Relaxed crystal structures

SrNb4O6 (P4/mmm), relaxed in PBEsol:
{"group": "P4/mmm", "cell": {"a": 4.146, "c": 16.158}, "sites": [["Sr", "2g", 0, 0, 0.1246], ["Nb", "1c", 0.5, 0.5, 0], ["Nb", "1d", 0.5, 0.5, 0.5], ["Nb", "2h", 0.5, 0.5, 0.2478], ["Nb", "4i", 0, 0.5, 0.3688], ["O", "2e", 0, 0.5, 0.5], ["O", "2f", 0, 0.5, 0], ["O", "2g", 0, 0, 0.3738], ["O", "2h", 0.5, 0.5, 0.1197], ["O", "4i", 0, 0.5, 0.2381]]}
